Relaxed crystal structures

DyPtBi (F-43m), relaxed in r2SCAN:
{"group": "F-43m", "cell": {"a": 6.686}, "sites": [["Dy", "4a", 0, 0, 0], ["Pt", "4c", 0.25, 0.25, 0.25], ["Bi", "4b", 0.5, 0.5, 0.5]]}

DyPtBi (F-43m), relaxed in revTPSS:
{"group": "F-43m", "cell": {"a": 6.651}, "sites": [["Dy", "4a", 0, 0, 0], ["Pt", "4c", 0.25, 0.25, 0.25], ["Bi", "4b", 0.5, 0.5, 0.5]]}
